Relaxed structures from a DFT study of cyclo[C(CHC)CCHCHCH] adsorbed on Ru(0001)

They can include metastable forms and reference structures, such as a clean host or a free molecule. Learned potentials proposed many of the starting structures, and made any amorphous part.

A slab (C7H4Ru64), relaxed in rev-vdW-DF2 with the first 32 atoms held:
75
Lattice="10.8425 0 0 -5.4212 9.3898 0 0 0 22.5" pbc="T T F"
Ru 0 1.565 6
Ru 2.711 1.565 6
Ru 5.421 1.565 6
Ru 8.132 1.565 6
Ru -1.355 3.912 6
Ru 1.355 3.912 6
Ru 4.066 3.912 6
Ru 6.777 3.912 6
Ru -2.711 6.26 6
Ru 0 6.26 6
Ru 2.711 6.26 6
Ru 5.421 6.26 6
Ru -4.066 8.607 6
Ru -1.355 8.607 6
Ru 1.355 8.607 6
Ru 4.066 8.607 6
Ru 1.355 0.783 8.138
Ru 4.066 0.783 8.138
Ru 6.777 0.783 8.138
Ru 9.487 0.783 8.138
Ru 0 3.13 8.138
Ru 2.711 3.13 8.138
Ru 5.421 3.13 8.138
Ru 8.132 3.13 8.138
Ru -1.355 5.477 8.138
Ru 1.355 5.477 8.138
Ru 4.066 5.477 8.138
Ru 6.777 5.477 8.138
Ru -2.711 7.825 8.138
Ru 0 7.825 8.138
Ru 2.711 7.825 8.138
Ru 5.421 7.825 8.138
Ru 5.421 1.543 10.247
Ru 8.107 1.556 10.247
Ru 0.008 1.571 10.265
Ru 2.728 1.56 10.281
Ru -1.335 3.913 10.263
Ru 1.345 3.911 10.272
Ru 4.056 3.912 10.263
Ru 6.786 3.913 10.268
Ru 0.002 6.247 10.28
Ru -2.703 6.263 10.271
Ru 2.721 6.252 10.277
Ru 5.428 6.258 10.268
Ru -4.058 8.607 10.263
Ru -1.35 8.617 10.272
Ru 1.347 8.589 10.256
Ru 4.065 8.591 10.25
Ru 1.409 0.779 12.327
Ru 9.514 0.8 12.293
Ru 2.673 3.143 12.327
Ru 5.437 3.213 12.345
Ru -1.346 5.505 12.325
Ru 1.361 5.486 12.333
Ru 4.071 5.484 12.329
Ru 6.765 5.543 12.316
Ru 0.003 7.789 12.33
Ru 2.711 7.776 12.327
Ru 5.433 7.817 12.317
Ru -2.701 7.853 12.338
Ru -0.021 3.111 12.443
Ru 8.125 3.215 12.397
Ru 6.815 0.67 12.467
Ru 4.036 0.795 12.461
C 5.424 1.607 13.65
C 8.02 1.32 13.995
C 9.444 1.302 14.361
C 7.458 2.615 14.42
C 5.984 2.682 14.43
C -1.021 2.726 14.568
C 8.571 3.496 14.642
H 9.928 0.493 14.914
H -2.326 4.509 15.043
H -0.164 3.016 15.186
H 5.437 3.26 15.18

A slab (C7H4Ru64), relaxed in rev-vdW-DF2 with the first 32 atoms held:
75
Lattice="10.8425 0 0 -5.4212 9.3898 0 0 0 22.5" pbc="T T F"
Ru 0 1.565 6
Ru 2.711 1.565 6
Ru 5.421 1.565 6
Ru 8.132 1.565 6
Ru -1.355 3.912 6
Ru 1.355 3.912 6
Ru 4.066 3.912 6
Ru 6.777 3.912 6
Ru -2.711 6.26 6
Ru 0 6.26 6
Ru 2.711 6.26 6
Ru 5.421 6.26 6
Ru -4.066 8.607 6
Ru -1.355 8.607 6
Ru 1.355 8.607 6
Ru 4.066 8.607 6
Ru 1.355 0.783 8.138
Ru 4.066 0.783 8.138
Ru 6.777 0.783 8.138
Ru 9.487 0.783 8.138
Ru 0 3.13 8.138
Ru 2.711 3.13 8.138
Ru 5.421 3.13 8.138
Ru 8.132 3.13 8.138
Ru -1.355 5.477 8.138
Ru 1.355 5.477 8.138
Ru 4.066 5.477 8.138
Ru 6.777 5.477 8.138
Ru -2.711 7.825 8.138
Ru 0 7.825 8.138
Ru 2.711 7.825 8.138
Ru 5.421 7.825 8.138
Ru 5.42 6.243 10.25
Ru -4.047 8.615 10.246
Ru 0.031 1.572 10.257
Ru 2.719 1.553 10.271
Ru 5.431 1.57 10.275
Ru 8.131 1.562 10.26
Ru -1.35 3.906 10.262
Ru 1.361 3.915 10.277
Ru 4.072 3.907 10.276
Ru 6.789 3.906 10.265
Ru -2.709 6.266 10.267
Ru 0.014 6.259 10.259
Ru 2.714 6.276 10.273
Ru -1.36 8.608 10.282
Ru 1.392 8.599 10.284
Ru 4.053 8.618 10.26
Ru 4.093 0.808 12.327
Ru 6.744 0.8 12.342
Ru 0.008 3.12 12.328
Ru 2.704 3.109 12.334
Ru 5.426 3.145 12.319
Ru 8.138 3.15 12.321
Ru 4.06 5.434 12.322
Ru 6.774 5.425 12.315
Ru -1.367 5.494 12.322
Ru 1.333 5.458 12.327
Ru -0.039 7.803 12.319
Ru 5.415 7.757 12.331
Ru 1.361 0.862 12.416
Ru 9.477 0.9 12.371
Ru -2.645 7.797 12.411
Ru 2.641 7.787 12.713
C -4.045 8.646 13.611
C 3.705 9.302 14.07
C 4.479 8.108 14.448
C 5.903 7.903 14.456
C 2.33 9.076 14.482
H 6.992 0.471 14.636
C 3.474 7.088 14.765
C 2.183 7.697 14.873
H 6.278 7.028 15.001
H 3.701 6.063 15.068
H 1.289 7.225 15.276

A slab (C7H4Ru64), relaxed in rev-vdW-DF2 with the first 32 atoms held:
75
Lattice="10.8425 0 0 -5.4212 9.3898 0 0 0 22.5" pbc="T T F"
Ru 0 1.565 6
Ru 2.711 1.565 6
Ru 5.421 1.565 6
Ru 8.132 1.565 6
Ru -1.355 3.912 6
Ru 1.355 3.912 6
Ru 4.066 3.912 6
Ru 6.777 3.912 6
Ru -2.711 6.26 6
Ru 0 6.26 6
Ru 2.711 6.26 6
Ru 5.421 6.26 6
Ru -4.066 8.607 6
Ru -1.355 8.607 6
Ru 1.355 8.607 6
Ru 4.066 8.607 6
Ru 1.355 0.783 8.138
Ru 4.066 0.783 8.138
Ru 6.777 0.783 8.138
Ru 9.487 0.783 8.138
Ru 0 3.13 8.138
Ru 2.711 3.13 8.138
Ru 5.421 3.13 8.138
Ru 8.132 3.13 8.138
Ru -1.355 5.477 8.138
Ru 1.355 5.477 8.138
Ru 4.066 5.477 8.138
Ru 6.777 5.477 8.138
Ru -2.711 7.825 8.138
Ru 0 7.825 8.138
Ru 2.711 7.825 8.138
Ru 5.421 7.825 8.138
Ru 0.009 1.561 10.274
Ru 2.714 1.561 10.26
Ru 5.432 1.568 10.274
Ru 8.129 1.558 10.267
Ru -1.351 3.906 10.271
Ru 1.361 3.912 10.266
Ru 4.082 3.908 10.262
Ru 6.786 3.908 10.251
Ru -2.703 6.249 10.285
Ru 0.013 6.251 10.259
Ru 2.709 6.255 10.273
Ru 5.429 6.254 10.279
Ru -4.061 8.608 10.256
Ru -1.361 8.599 10.271
Ru 1.37 8.596 10.271
Ru 4.078 8.598 10.273
Ru 6.781 0.736 12.325
Ru 1.36 0.799 12.323
Ru 4.073 0.81 12.322
Ru 9.482 0.79 12.331
Ru -0.011 3.133 12.336
Ru 2.736 3.133 12.33
Ru 1.351 5.457 12.329
Ru 4.024 5.503 12.323
Ru 0.037 7.847 12.312
Ru 2.737 7.817 12.329
Ru 5.405 7.845 12.329
Ru 5.345 3.058 12.39
Ru 8.228 3.064 12.395
Ru -1.297 5.467 12.407
Ru 6.73 5.545 12.45
Ru -2.668 7.862 12.377
C 6.807 3.751 13.578
C -2.262 6.279 14.015
C -1.953 7.62 14.488
C 6.551 4.732 14.573
H -0.923 7.989 14.602
C 7.313 5.921 14.7
H 5.637 4.661 15.175
C -2.994 8.037 15.421
C -3.924 7.042 15.537
H -3.004 8.993 15.944
H 6.014 7.061 16.143

A slab (C7H4Ru64), relaxed in rev-vdW-DF2 with the first 32 atoms held:
75
Lattice="10.8425 0 0 -5.4212 9.3898 0 0 0 22.5" pbc="T T F"
Ru 0 1.565 6
Ru 2.711 1.565 6
Ru 5.421 1.565 6
Ru 8.132 1.565 6
Ru -1.355 3.912 6
Ru 1.355 3.912 6
Ru 4.066 3.912 6
Ru 6.777 3.912 6
Ru -2.711 6.26 6
Ru 0 6.26 6
Ru 2.711 6.26 6
Ru 5.421 6.26 6
Ru -4.066 8.607 6
Ru -1.355 8.607 6
Ru 1.355 8.607 6
Ru 4.066 8.607 6
Ru 1.355 0.783 8.138
Ru 4.066 0.783 8.138
Ru 6.777 0.783 8.138
Ru 9.487 0.783 8.138
Ru 0 3.13 8.138
Ru 2.711 3.13 8.138
Ru 5.421 3.13 8.138
Ru 8.132 3.13 8.138
Ru -1.355 5.477 8.138
Ru 1.355 5.477 8.138
Ru 4.066 5.477 8.138
Ru 6.777 5.477 8.138
Ru -2.711 7.825 8.138
Ru 0 7.825 8.138
Ru 2.711 7.825 8.138
Ru 5.421 7.825 8.138
Ru -1.339 3.88 10.232
Ru 0.001 1.561 10.278
Ru 2.716 1.56 10.281
Ru 5.424 1.561 10.261
Ru 8.141 1.567 10.267
Ru 1.354 3.913 10.286
Ru 4.071 3.913 10.268
Ru 6.791 3.909 10.267
Ru 0.02 6.248 10.258
Ru 2.715 6.249 10.271
Ru -2.719 6.272 10.258
Ru 5.419 6.26 10.272
Ru -4.049 8.595 10.267
Ru -1.366 8.615 10.26
Ru 1.36 8.594 10.27
Ru 4.081 8.595 10.274
Ru 9.49 0.736 12.325
Ru 1.352 0.79 12.334
Ru 4.065 0.829 12.335
Ru 6.811 0.819 12.308
Ru 2.699 3.143 12.341
Ru 5.444 3.131 12.328
Ru -1.414 5.489 12.323
Ru 4.057 5.462 12.335
Ru 6.721 5.499 12.321
Ru 2.768 7.844 12.317
Ru 5.441 7.817 12.328
Ru 0.087 3.071 12.421
Ru 8.065 3.057 12.38
Ru -2.675 7.811 12.442
Ru 0.046 7.895 12.385
Ru 1.407 5.481 12.453
C -1.339 3.784 13.596
C 0.382 6.368 14.032
C -1.734 4.878 14.428
C -1.046 6.13 14.364
C 0.635 7.744 14.456
C -1.718 7.446 14.55
C -0.629 8.411 14.609
H 1.605 8.161 14.74
H -2.714 4.856 14.922
H 4.673 0.047 14.965
H -2.608 7.564 15.177

A slab (C7H4Ru64), relaxed in rev-vdW-DF2 with the first 32 atoms held:
75
Lattice="10.8425 0 0 -5.4212 9.3898 0 0 0 22.5" pbc="T T F"
Ru 0 1.565 6
Ru 2.711 1.565 6
Ru 5.421 1.565 6
Ru 8.132 1.565 6
Ru -1.355 3.912 6
Ru 1.355 3.912 6
Ru 4.066 3.912 6
Ru 6.777 3.912 6
Ru -2.711 6.26 6
Ru 0 6.26 6
Ru 2.711 6.26 6
Ru 5.421 6.26 6
Ru -4.066 8.607 6
Ru -1.355 8.607 6
Ru 1.355 8.607 6
Ru 4.066 8.607 6
Ru 1.355 0.783 8.138
Ru 4.066 0.783 8.138
Ru 6.777 0.783 8.138
Ru 9.487 0.783 8.138
Ru 0 3.13 8.138
Ru 2.711 3.13 8.138
Ru 5.421 3.13 8.138
Ru 8.132 3.13 8.138
Ru -1.355 5.477 8.138
Ru 1.355 5.477 8.138
Ru 4.066 5.477 8.138
Ru 6.777 5.477 8.138
Ru -2.711 7.825 8.138
Ru 0 7.825 8.138
Ru 2.711 7.825 8.138
Ru 5.421 7.825 8.138
Ru 0.006 1.552 10.241
Ru -0.007 6.263 10.242
Ru 2.722 1.54 10.251
Ru 5.434 1.569 10.283
Ru 8.157 1.551 10.283
Ru -1.362 3.92 10.26
Ru 1.354 3.931 10.257
Ru 4.086 3.907 10.253
Ru 6.764 3.909 10.279
Ru 5.44 6.244 10.254
Ru -2.695 6.252 10.273
Ru 2.707 6.26 10.283
Ru -4.077 8.593 10.261
Ru -1.343 8.601 10.277
Ru 1.365 8.599 10.281
Ru 4.075 8.615 10.283
Ru 4.062 0.734 12.326
Ru 6.827 0.78 12.343
Ru 2.703 3.083 12.344
Ru 8.098 3.141 12.328
Ru -0.005 3.18 12.322
Ru -1.353 5.474 12.332
Ru 4.079 5.46 12.337
Ru 6.822 5.487 12.329
Ru -2.718 7.82 12.328
Ru 0.017 7.808 12.331
Ru 5.425 7.775 12.318
Ru 2.729 7.88 12.348
Ru 1.436 0.699 12.364
Ru 5.426 3.129 12.433
Ru 1.379 5.531 12.434
Ru 9.481 0.78 12.476
C 0.149 1.569 13.624
C 2.286 4.638 14.055
C 0.541 2.726 14.386
C 1.951 3.235 14.376
C 3.715 4.851 14.38
C 3.21 2.554 14.566
C 4.31 3.508 14.556
H 3.314 1.516 14.894
H 4.072 5.708 14.959
H -0.131 3.161 15.136
H 5.223 3.323 15.133
